Relaxed point defects in Al2TiO5 (Cmcm)

Each is one defect in a periodic cell, named by the atoms that it adds and removes. Nearby atoms may have rearranged, and its site needn't be the most stable one. Unless it was free, the lattice is the bulk crystal's, which may come from another functional.

Ru in place of one Ti atom (Al48O120RuTi23, charge +3, atomic moments summing to 0.9 μB), relaxed in r2SCAN:
192
Lattice="0 9.347 9.6707 0 9.347 -9.6707 -10.7763 9.347 0" pbc="T T T"
O -1.793 11.106 -9.032
O -7.188 15.78 -9.032
O -5.385 13.611 -8.544
O -10.774 18.286 -8.547
O -3.589 11.535 -7.254
Ti -5.382 12.298 -7.254
Ti -1.798 12.28 -7.254
O -8.986 16.212 -7.254
O -5.402 16.235 -7.254
Ti -10.774 16.976 -7.254
Ti -7.204 16.982 -7.253
O -10.774 20.887 -7.254
O -3.582 8.939 -5.966
O -8.979 13.603 -5.961
O -5.385 13.61 -5.964
O -1.814 13.603 -5.965
O -10.774 18.286 -5.962
O -7.191 18.286 -5.965
O -5.387 11.105 -5.475
O -1.793 11.106 -5.476
O -10.775 15.78 -5.476
O -7.189 15.78 -5.476
O -3.596 15.785 -5.49
O -8.98 20.454 -5.476
Al -3.594 10.666 -5.378
Al -8.983 15.337 -5.39
Al -5.402 15.331 -5.37
Al -10.775 20.011 -5.379
Al -3.584 8.043 -4.299
Al -8.974 12.711 -4.29
Al -5.387 12.709 -4.292
Al -1.8 12.703 -4.293
Al -10.775 17.393 -4.305
Al -7.189 17.39 -4.299
Al -3.589 17.384 -4.289
Al -8.973 22.051 -4.294
O -1.792 7.596 -4.188
O -7.186 12.267 -4.196
O -3.592 12.272 -4.19
O -8.982 16.944 -4.188
O -5.392 16.942 -4.187
O -10.775 21.62 -4.193
O -3.589 9.766 -3.706
O -8.981 14.441 -3.71
O -5.395 14.44 -3.702
O -1.768 14.438 -3.706
O -10.775 19.118 -3.687
O -7.184 19.113 -3.706
O -3.573 16.503 -2.45
Ti -1.798 6.389 -2.44
O -3.571 7.155 -2.385
O 0.001 7.186 -2.412
Ti -7.182 11.077 -2.416
Ti -3.591 11.076 -2.421
O -8.981 11.847 -2.417
O -5.386 11.824 -2.418
O -1.793 11.847 -2.42
Ti -8.977 15.737 -2.441
Ti -1.799 15.737 -2.396
Ti -5.388 15.754 -2.418
O -7.203 16.504 -2.386
Ti -7.183 20.423 -2.421
Ti -10.775 20.461 -2.438
O -8.98 21.195 -2.42
O -1.767 5.091 -1.13
O -7.185 9.766 -1.131
O -3.562 9.76 -1.13
O 0 9.813 -1.09
O -9.008 14.438 -1.131
O -5.38 14.44 -1.134
O -1.794 14.441 -1.127
O -7.212 19.108 -1.129
O -3.59 19.113 -1.131
O -8.98 23.788 -1.128
O -5.392 7.597 -0.65
Al 0.001 8.096 -0.699
O -1.744 7.575 -0.578
O -10.775 12.272 -0.645
O -7.181 12.272 -0.647
O -3.587 12.266 -0.641
O -9.03 16.922 -0.579
O -5.382 16.943 -0.65
O -1.792 16.944 -0.649
O -10.775 21.634 -0.641
O -7.186 21.613 -0.641
Al -1.8 3.356 -0.544
Al -7.189 8.044 -0.537
Al -3.589 8.037 -0.547
Al -8.974 12.703 -0.545
Al -5.386 12.71 -0.545
Al -1.799 12.711 -0.547
Al -7.186 17.385 -0.547
Al -3.585 17.39 -0.538
Al -8.975 22.057 -0.547
Al -5.388 22.056 -0.545
Al -10.775 26.74 -0.533
Al -5.401 5.985 0.535
Al -1.834 5.959 0.515
Al -10.774 10.664 0.542
Al -7.179 10.667 0.541
Al -3.593 10.673 0.534
Al -8.94 15.306 0.512
Al -5.373 15.332 0.534
Al -7.18 20.02 0.534
Al -3.593 20.013 0.54
Al -10.775 20.071 0.546
O -8.979 11.106 0.639
O -5.386 11.105 0.638
O -1.791 11.089 0.65
Al -1.791 15.337 0.553
O -3.585 15.78 0.639
O -8.982 20.435 0.65
O -5.387 20.451 0.638
Al -8.982 24.684 0.552
O -10.775 25.127 0.638
O -3.597 6.438 0.652
O -7.178 15.785 0.653
O -10.775 15.669 0.836
O -1.815 4.255 1.128
O -7.19 8.939 1.129
O -3.605 8.941 1.126
O -8.958 13.603 1.128
O -5.387 13.611 1.128
O -1.794 13.603 1.125
O -10.775 18.222 1.148
O -7.17 18.288 1.126
O -3.582 18.286 1.128
O -8.979 22.95 1.123
O -1.776 6.884 2.415
Ru 0.001 7.535 2.417
Ti -3.661 7.661 2.417
O -7.183 11.536 2.417
O -3.593 11.545 2.417
Ti -8.974 12.281 2.417
Ti -5.389 12.299 2.417
Ti -1.808 12.301 2.417
O -8.999 16.231 2.423
O -5.371 16.235 2.416
O -1.787 16.212 2.416
Ti -7.113 17.007 2.417
Ti -3.569 16.982 2.416
O -10.775 20.868 2.417
O -7.18 20.893 2.416
Ti -8.965 21.648 2.417
O -3.604 8.941 3.708
O -8.958 13.603 3.705
O -5.387 13.611 3.707
O -1.794 13.603 3.71
O -10.775 18.224 3.682
O -7.168 18.288 3.707
O 0 6.327 4.004
O -5.387 11.105 4.196
O -1.792 11.088 4.184
O -7.176 15.785 4.182
O -3.585 15.78 4.194
O -8.981 20.435 4.183
Al -1.834 5.959 4.321
Al -7.18 10.666 4.293
Al -3.594 10.673 4.3
Al -8.939 15.307 4.318
Al -5.372 15.332 4.299
Al -1.791 15.337 4.281
Al -7.18 20.02 4.299
Al -10.774 20.072 4.287
O -1.746 7.576 5.414
Al -5.385 12.71 5.378
Al -1.798 12.71 5.38
O -9.028 16.924 5.413
Al -7.184 17.385 5.38
O -7.181 12.273 5.481
O -3.587 12.267 5.475
O -5.38 16.944 5.484
Al -10.775 17.44 5.532
O -10.774 21.634 5.473
O -10.775 19.159 5.922
O -3.564 9.761 5.963
O -9.007 14.439 5.964
O -5.38 14.44 5.968
O -1.793 14.44 5.962
O -7.21 19.108 5.963
O -10.775 16.532 7.245
O -7.202 16.503 7.219
Ti -3.591 11.076 7.255
O -5.387 11.825 7.252
O -1.792 11.846 7.253
Ti -8.976 15.737 7.274
Ti -5.387 15.755 7.252
Ti -10.775 20.46 7.27
O -5.394 14.44 8.537
O -10.775 19.117 8.52
O -3.592 12.272 9.023
O -8.981 16.943 9.021
